Relaxed structures: CsHO

In CsHO, one Cs atom in 16 was replaced by K or Rb. All runs used one cell of 48 atoms, in which the atoms and the lattice relaxed.

CsHO (Pnma), relaxed in HISS+SOC:
{"group": "Pnma", "cell": {"a": 4.461, "b": 4.338, "c": 11.468}, "sites": [["Cs", "4c", 0.2479, 0.25, 0.1114], ["H", "4c", 0.1325, 0.75, 0.287], ["O", "4c", 0.2183, 0.25, 0.8473]]}

K substituting for Cs in CsHO (Pnma), 1 in 16, relaxed in HSE06:
48
Lattice="8.9843 0 0.0036 4.4922 -8.7608 0.0018 -4.4967 0 -11.676" pbc="T T T"
Cs -1.121 -5.477 -10.359
Cs 3.384 -5.472 -10.422
Cs -1.109 -1.099 -10.424
Cs 3.372 -1.094 -10.358
O 1.006 -7.666 -9.961
O 0.963 -3.287 -9.971
O 5.455 -3.283 -9.969
O 5.386 -7.666 -9.916
H 1.593 -7.666 -9.198
H 6.048 -7.666 -9.215
H 1.582 -3.289 -9.231
H 6.074 -3.282 -9.229
H 8.341 -7.666 -8.285
H -0.659 -3.286 -8.275
H 3.833 -3.284 -8.273
H 3.758 -7.666 -8.078
O 7.688 -7.666 -7.576
O 3.198 -3.29 -7.549
O 7.69 -3.281 -7.547
O 3.211 -7.666 -7.286
Cs 1.14 -5.477 -7.115
Cs 5.596 -5.492 -7.106
Cs 1.104 -1.078 -7.108
Cs 5.632 -1.094 -7.113
K 3.238 -7.666 -4.6
Cs 7.815 -7.666 -4.536
Cs 3.358 -3.296 -4.528
Cs 7.85 -3.275 -4.527
O 1.448 -5.604 -4.137
O 5.695 -5.512 -4.111
O 1.203 -1.058 -4.112
O 5.94 -0.966 -4.135
H 9.755 -5.544 -3.451
H 5.262 -1.026 -3.453
H 5.063 -5.512 -3.382
H 0.571 -1.059 -3.384
H 2.932 -5.516 -2.459
H 7.367 -5.479 -2.486
H 2.875 -1.092 -2.488
H 7.424 -1.055 -2.457
O 8.053 -5.457 -1.809
O 3.561 -1.113 -1.81
O 3.522 -5.464 -1.696
O 8.015 -1.107 -1.695
Cs 5.564 -7.666 -1.34
Cs 10.125 -7.666 -1.335
Cs 5.611 -3.282 -1.3
Cs 10.103 -3.289 -1.298

K substituting for Cs in CsHO (Pnma), 1 in 16, relaxed in PBEsol:
48
Lattice="8.7072 0 0.0021 4.3536 -8.5776 0.001 -4.3562 0 -11.0984" pbc="T T T"
Cs 3.27 -5.369 -9.873
Cs -1.084 -1.064 -9.874
Cs -1.093 -5.367 -9.846
Cs 3.261 -1.066 -9.845
O 1.016 -7.505 -9.268
O 0.957 -3.215 -9.318
O 5.311 -3.218 -9.317
O 5.238 -7.505 -9.234
H 1.698 -3.22 -8.657
H 6.052 -3.214 -8.656
H 1.715 -7.505 -8.568
H 6.019 -7.505 -8.62
H 8.248 -7.505 -8.009
H -0.473 -3.211 -8.016
H 3.881 -3.222 -8.015
H 3.817 -7.505 -7.808
O 7.48 -7.505 -7.381
O -1.225 -3.204 -7.368
O 3.129 -3.229 -7.367
O 3.122 -7.505 -7.104
Cs 1.089 -5.355 -6.766
Cs 5.426 -5.367 -6.757
Cs 1.073 -1.066 -6.758
Cs 5.443 -1.078 -6.765
K 3.175 -7.505 -4.284
Cs 7.595 -7.505 -4.334
Cs 3.266 -3.226 -4.314
Cs 7.619 -3.207 -4.313
O 1.328 -5.465 -3.786
O 5.507 -5.406 -3.759
O 1.153 -1.027 -3.76
O 5.682 -0.968 -3.785
H 9.267 -5.417 -3.16
H 4.913 -1.017 -3.161
H 4.772 -5.396 -3.088
H 0.419 -1.037 -3.089
H 2.672 -5.407 -2.476
H 6.998 -5.365 -2.494
H 2.644 -1.068 -2.495
H 7.026 -1.027 -2.475
O 7.775 -5.341 -1.878
O 3.422 -1.092 -1.879
O 3.391 -5.372 -1.789
O 7.745 -1.061 -1.788
Cs 5.43 -7.505 -1.263
Cs 9.8 -7.505 -1.245
Cs 5.44 -3.213 -1.241
Cs 9.794 -3.22 -1.24

K substituting for Cs in CsHO (Pnma), 1 in 16, relaxed in r2SCAN:
48
Lattice="8.9612 0 0.0016 4.4806 -8.6243 0.0008 -4.4826 0 -11.3694" pbc="T T T"
Cs -1.113 -5.398 -10.082
Cs 3.373 -5.394 -10.118
Cs -1.108 -1.074 -10.119
Cs 3.367 -1.07 -10.082
O 1.044 -7.546 -9.576
O 0.987 -3.232 -9.618
O 5.468 -3.236 -9.617
O 5.398 -7.546 -9.535
H 1.701 -7.546 -8.864
H 6.133 -7.546 -8.902
H 1.677 -3.237 -8.935
H 6.158 -3.232 -8.934
H 8.426 -7.546 -8.138
H -0.554 -3.234 -8.14
H 3.927 -3.235 -8.14
H 3.857 -7.546 -7.909
O 7.701 -7.546 -7.494
O -1.259 -3.225 -7.474
O 3.221 -3.244 -7.473
O 3.214 -7.546 -7.185
Cs 1.137 -5.389 -6.934
Cs 5.588 -5.4 -6.933
Cs 1.107 -1.068 -6.934
Cs 5.618 -1.08 -6.933
K 3.272 -7.546 -4.381
Cs 7.805 -7.546 -4.435
Cs 3.354 -3.237 -4.417
Cs 7.834 -3.232 -4.416
O 1.386 -5.502 -3.944
O 5.642 -5.447 -3.923
O 1.161 -1.022 -3.924
O 5.867 -0.967 -3.943
H 9.621 -5.456 -3.302
H 5.14 -1.012 -3.302
H 4.958 -5.435 -3.232
H 0.478 -1.033 -3.233
H 2.822 -5.433 -2.471
H 7.261 -5.396 -2.485
H 2.781 -1.072 -2.486
H 7.303 -1.035 -2.47
O 7.997 -5.368 -1.854
O 3.517 -1.1 -1.854
O 3.489 -5.406 -1.763
O 7.97 -1.062 -1.763
Cs 5.577 -7.546 -1.3
Cs 10.089 -7.546 -1.285
Cs 5.592 -3.229 -1.278
Cs 10.073 -3.239 -1.277

K substituting for Cs in CsHO (Pnma), 1 in 16, relaxed in r2SCAN+rVV10:
48
Lattice="8.8359 0 0.0001 4.4179 -8.5219 0.0001 -4.4181 0 -11.2129" pbc="T T T"
Cs -1.097 -5.336 -9.951
Cs 3.327 -5.329 -9.985
Cs -1.091 -1.062 -9.985
Cs 3.321 -1.055 -9.951
O 0.996 -3.195 -9.462
O 5.414 -3.196 -9.462
O 1.055 -7.457 -9.412
O 5.342 -7.457 -9.38
H 1.696 -3.198 -8.785
H 6.114 -3.193 -8.785
H 1.718 -7.457 -8.703
H 6.084 -7.457 -8.75
H 8.348 -7.457 -8.055
H -0.504 -3.195 -8.062
H 3.914 -3.196 -8.062
H 3.841 -7.457 -7.836
O 7.615 -7.457 -7.415
O -1.219 -3.188 -7.402
O 3.199 -3.204 -7.402
O 3.191 -7.457 -7.114
Cs 1.121 -5.323 -6.834
Cs 5.515 -5.332 -6.832
Cs 1.098 -1.059 -6.832
Cs 5.539 -1.069 -6.834
Cs 7.703 -7.457 -4.38
Cs 3.31 -3.192 -4.364
Cs 7.728 -3.2 -4.364
K 3.246 -7.457 -4.317
O 1.344 -5.432 -3.866
O 5.762 -0.959 -3.866
O 5.539 -5.391 -3.846
O 1.121 -1 -3.846
H 4.847 -5.374 -3.16
H 9.446 -5.387 -3.23
H 0.429 -1.017 -3.16
H 5.028 -1.004 -3.23
H 2.744 -5.371 -2.468
H 7.118 -5.335 -2.482
H 2.7 -1.056 -2.483
H 7.162 -1.021 -2.468
O 7.864 -5.307 -1.858
O 3.446 -1.084 -1.858
O 3.419 -5.339 -1.765
O 7.837 -1.052 -1.765
Cs 5.502 -7.457 -1.27
Cs 9.945 -7.457 -1.258
Cs 5.515 -3.193 -1.256
Cs 9.933 -3.199 -1.256

K substituting for Cs in CsHO (Pnma), 1 in 16, relaxed in HISS+SOC:
48
Lattice="8.8796 0 0.0034 4.4398 -8.6455 0.0017 -4.4441 0 -11.4442" pbc="T T T"
Cs -1.106 -5.409 -10.151
Cs 3.344 -5.402 -10.201
Cs -1.096 -1.082 -10.203
Cs 3.334 -1.075 -10.15
O 1.023 -7.565 -9.695
O 5.346 -7.565 -9.655
O 0.975 -3.244 -9.718
O 5.415 -3.24 -9.716
H 1.64 -7.565 -8.963
H 6.037 -7.565 -8.989
H 1.625 -3.244 -9.011
H 6.064 -3.24 -9.009
H 8.306 -7.565 -8.16
H -0.588 -3.243 -8.158
H 3.852 -3.241 -8.157
H 3.78 -7.565 -7.957
O 7.623 -7.565 -7.488
O 3.187 -3.245 -7.465
O 7.627 -3.239 -7.464
O 3.189 -7.565 -7.203
Cs 1.126 -5.402 -6.978
Cs 5.538 -5.416 -6.967
Cs 1.098 -1.068 -6.968
Cs 5.566 -1.083 -6.976
K 3.218 -7.565 -4.475
Cs 7.73 -7.565 -4.451
Cs 3.32 -3.247 -4.439
Cs 7.76 -3.237 -4.437
O 1.392 -5.523 -4.007
O 5.6 -5.45 -3.979
O 1.16 -1.034 -3.98
O 5.831 -0.961 -4.005
H 9.575 -5.469 -3.346
H 4.946 -5.441 -3.275
H 0.506 -1.043 -3.277
H 5.135 -1.015 -3.348
H 2.837 -5.444 -2.454
H 7.224 -5.409 -2.476
H 2.784 -1.075 -2.478
H 7.277 -1.04 -2.452
O 7.931 -5.386 -1.828
O 3.491 -1.098 -1.829
O 3.457 -5.398 -1.722
O 7.897 -1.086 -1.72
Cs 5.509 -7.565 -1.311
Cs 9.998 -7.565 -1.299
Cs 5.543 -3.238 -1.275
Cs 9.982 -3.246 -1.274

Rb substituting for Cs in CsHO (Pnma), 1 in 16, relaxed in HSE06:
48
Lattice="8.9964 0 -0.0007 4.4982 -8.7748 -0.0003 -4.4974 0 -11.6852" pbc="T T T"
Cs -1.111 -5.485 -10.376
Cs 3.392 -5.483 -10.412
Cs -1.106 -1.098 -10.412
Cs 3.387 -1.096 -10.377
O 0.993 -7.678 -9.964
O 0.967 -3.291 -9.977
O 5.465 -3.29 -9.977
O 5.427 -7.678 -9.948
H 1.601 -7.678 -9.218
H 6.078 -7.678 -9.236
H 1.591 -3.293 -9.242
H 6.089 -3.288 -9.243
H 8.354 -7.678 -8.294
H -0.653 -3.293 -8.285
H 3.845 -3.288 -8.285
H 3.807 -7.678 -8.179
O 7.705 -7.678 -7.581
O 3.207 -3.292 -7.563
O 7.705 -3.289 -7.563
O 3.219 -7.678 -7.416
Cs 1.152 -5.49 -7.122
Cs 5.62 -5.494 -7.128
Cs 1.122 -1.087 -7.128
Cs 5.65 -1.091 -7.122
Rb 3.337 -7.678 -4.546
Cs 7.844 -7.678 -4.547
Cs 3.361 -3.289 -4.539
Cs 7.859 -3.292 -4.54
O 1.374 -5.542 -4.125
O 5.728 -5.521 -4.123
O 1.229 -1.06 -4.122
O 5.873 -1.039 -4.125
H 5.098 -5.51 -3.392
H 9.709 -5.517 -3.425
H 0.6 -1.071 -3.391
H 5.211 -1.064 -3.425
H 2.915 -5.504 -2.462
H 7.383 -5.49 -2.473
H 2.885 -1.091 -2.473
H 7.413 -1.077 -2.463
O 8.049 -5.471 -1.776
O 3.551 -1.11 -1.776
O 3.536 -5.488 -1.723
O 8.034 -1.093 -1.724
Cs 5.591 -7.678 -1.32
Cs 10.127 -7.678 -1.324
Cs 5.611 -3.29 -1.304
Cs 10.109 -3.292 -1.304

Rb substituting for Cs in CsHO (Pnma), 1 in 16, relaxed in PBEsol:
48
Lattice="8.7208 0 -0.0017 4.3604 -8.5893 -0.0009 -4.3582 0 -11.1145" pbc="T T T"
Cs -1.085 -5.372 -9.867
Cs 3.278 -5.373 -9.884
Cs -1.082 -1.069 -9.883
Cs 3.275 -1.07 -9.868
O 0.996 -7.516 -9.293
O 5.284 -7.516 -9.281
O 0.962 -3.219 -9.323
O 5.322 -3.223 -9.324
H 1.706 -3.223 -8.665
H 6.066 -3.219 -8.666
H 1.718 -7.516 -8.615
H 6.049 -7.516 -8.649
H 8.26 -7.516 -8.022
H -0.47 -3.219 -8.022
H 3.89 -3.223 -8.023
H 3.859 -7.516 -7.917
O 7.499 -7.516 -7.385
O -1.221 -3.215 -7.373
O 3.14 -3.227 -7.373
O 3.138 -7.516 -7.236
Cs 1.103 -5.37 -6.779
Cs 5.447 -5.372 -6.783
Cs 1.086 -1.07 -6.782
Cs 5.463 -1.072 -6.78
Rb 3.254 -7.516 -4.276
Cs 7.619 -7.516 -4.336
Cs 3.268 -3.222 -4.323
Cs 7.629 -3.22 -4.323
O 1.277 -5.413 -3.771
O 5.538 -5.406 -3.766
O 1.177 -1.035 -3.765
O 5.637 -1.029 -3.772
H 4.801 -5.392 -3.099
H 9.237 -5.393 -3.136
H 0.44 -1.05 -3.098
H 4.877 -1.049 -3.135
H 2.664 -5.391 -2.474
H 7.007 -5.374 -2.485
H 2.646 -1.068 -2.484
H 7.024 -1.051 -2.475
O 7.77 -5.354 -1.852
O 3.41 -1.088 -1.851
O 3.4 -5.383 -1.806
O 7.761 -1.059 -1.807
Cs 5.446 -7.516 -1.248
Cs 9.812 -7.516 -1.247
Cs 5.446 -3.22 -1.243
Cs 9.806 -3.222 -1.244

Rb substituting for Cs in CsHO (Pnma), 1 in 16, relaxed in r2SCAN:
48
Lattice="8.9872 0 -0.0024 4.4936 -8.635 -0.0012 -4.4905 0 -11.377" pbc="T T T"
Cs -1.108 -5.402 -10.096
Cs 3.387 -5.4 -10.117
Cs -1.107 -1.077 -10.115
Cs 3.386 -1.074 -10.098
O 1.025 -7.556 -9.589
O 5.447 -7.556 -9.572
O 0.992 -3.236 -9.615
O 5.486 -3.24 -9.616
H 1.703 -7.556 -8.896
H 6.169 -7.556 -8.923
H 1.688 -3.239 -8.939
H 6.182 -3.237 -8.94
H 8.445 -7.556 -8.144
H -0.552 -3.24 -8.142
H 3.941 -3.236 -8.143
H 3.905 -7.556 -8.022
O 7.728 -7.556 -7.491
O -1.258 -3.236 -7.476
O 3.236 -3.241 -7.477
O 3.233 -7.556 -7.323
Cs 5.618 -5.404 -6.951
Cs 1.149 -5.4 -6.943
Cs 1.124 -1.073 -6.95
Cs 5.643 -1.076 -6.944
Rb 3.346 -7.556 -4.371
Cs 7.842 -7.556 -4.434
Cs 3.361 -3.235 -4.422
Cs 7.854 -3.241 -4.423
O 1.328 -5.447 -3.927
O 5.695 -5.439 -3.926
O 1.202 -1.037 -3.925
O 5.821 -1.029 -3.929
H 9.598 -5.427 -3.276
H 5.105 -1.049 -3.275
H 5.006 -5.425 -3.241
H 0.512 -1.051 -3.24
H 2.816 -5.419 -2.467
H 7.287 -5.402 -2.473
H 2.794 -1.074 -2.472
H 7.31 -1.057 -2.469
O 3.505 -5.416 -1.782
O 8.008 -5.382 -1.824
O 3.515 -1.094 -1.823
O 7.999 -1.061 -1.783
Cs 5.601 -7.556 -1.286
Cs 10.11 -7.556 -1.286
Cs 5.605 -3.236 -1.278
Cs 10.099 -3.24 -1.279

Rb substituting for Cs in CsHO (Pnma), 1 in 16, relaxed in r2SCAN+rVV10:
48
Lattice="8.8541 0 -0.0021 4.427 -8.5336 -0.0011 -4.4243 0 -11.2315" pbc="T T T"
Cs -1.093 -5.339 -9.975
Cs 3.335 -5.336 -9.994
Cs -1.092 -1.064 -9.993
Cs 3.334 -1.061 -9.976
O 0.999 -3.2 -9.467
O 5.426 -3.2 -9.468
O 1.032 -7.467 -9.438
O 5.386 -7.467 -9.425
H 6.114 -7.467 -8.779
H 1.703 -3.202 -8.795
H 6.13 -3.198 -8.796
H 1.717 -7.467 -8.748
H 8.359 -7.467 -8.068
H -0.504 -3.202 -8.068
H 3.923 -3.199 -8.069
H 3.885 -7.467 -7.952
O 7.635 -7.467 -7.419
O -1.219 -3.197 -7.407
O 3.208 -3.203 -7.408
O 3.206 -7.467 -7.256
Cs 5.537 -5.337 -6.854
Cs 1.11 -1.063 -6.853
Cs 1.13 -5.336 -6.848
Cs 5.557 -1.064 -6.849
Cs 7.729 -7.467 -4.382
Cs 3.314 -3.194 -4.371
Cs 7.741 -3.206 -4.373
Rb 3.301 -7.467 -4.32
O 1.285 -5.382 -3.853
O 5.712 -1.019 -3.854
O 5.591 -5.378 -3.849
O 1.164 -1.022 -3.848
H 4.892 -5.362 -3.171
H 9.415 -5.364 -3.206
H 0.465 -1.038 -3.17
H 4.988 -1.037 -3.205
H 2.735 -5.356 -2.464
H 7.138 -5.341 -2.472
H 2.711 -1.059 -2.471
H 7.162 -1.044 -2.465
O 3.432 -5.349 -1.783
O 7.868 -5.321 -1.829
O 3.441 -1.079 -1.827
O 7.859 -1.051 -1.784
Cs 5.519 -7.467 -1.259
Cs 9.959 -7.467 -1.258
Cs 5.523 -3.199 -1.256
Cs 9.95 -3.201 -1.257

Rb substituting for Cs in CsHO (Pnma), 1 in 16, relaxed in HISS+SOC:
48
Lattice="8.9035 0 -0.0009 4.4517 -8.653 -0.0004 -4.4507 0 -11.4445" pbc="T T T"
Cs -1.098 -5.411 -10.159
Cs 3.357 -5.408 -10.187
Cs -1.095 -1.081 -10.186
Cs 3.354 -1.079 -10.16
O 1.009 -7.571 -9.694
O 5.394 -7.571 -9.677
O 0.98 -3.245 -9.712
O 5.432 -3.244 -9.713
H 1.649 -7.571 -8.981
H 6.076 -7.571 -9.002
H 1.637 -3.247 -9.013
H 6.089 -3.243 -9.013
H 8.33 -7.571 -8.164
H -0.583 -3.247 -8.159
H 3.868 -3.243 -8.16
H 3.832 -7.571 -8.051
O 7.651 -7.571 -7.488
O 3.2 -3.247 -7.472
O 7.652 -3.243 -7.472
O 3.204 -7.571 -7.327
Cs 1.14 -5.412 -6.98
Cs 5.567 -5.415 -6.985
Cs 1.116 -1.075 -6.984
Cs 5.592 -1.077 -6.98
Cs 7.764 -7.571 -4.454
Rb 3.304 -7.571 -4.432
Cs 3.327 -3.242 -4.445
Cs 7.778 -3.248 -4.445
O 1.327 -5.462 -3.987
O 5.645 -5.447 -3.983
O 1.193 -1.043 -3.983
O 5.778 -1.028 -3.987
H 4.988 -5.434 -3.283
H 9.545 -5.44 -3.317
H 0.537 -1.056 -3.282
H 5.093 -1.05 -3.317
H 2.824 -5.428 -2.454
H 7.248 -5.414 -2.462
H 2.796 -1.075 -2.462
H 7.276 -1.062 -2.454
O 7.939 -5.396 -1.797
O 3.487 -1.094 -1.796
O 3.474 -5.415 -1.747
O 7.926 -1.075 -1.747
Cs 5.538 -7.571 -1.293
Cs 10.016 -7.571 -1.292
Cs 5.551 -3.243 -1.28
Cs 10.003 -3.247 -1.28
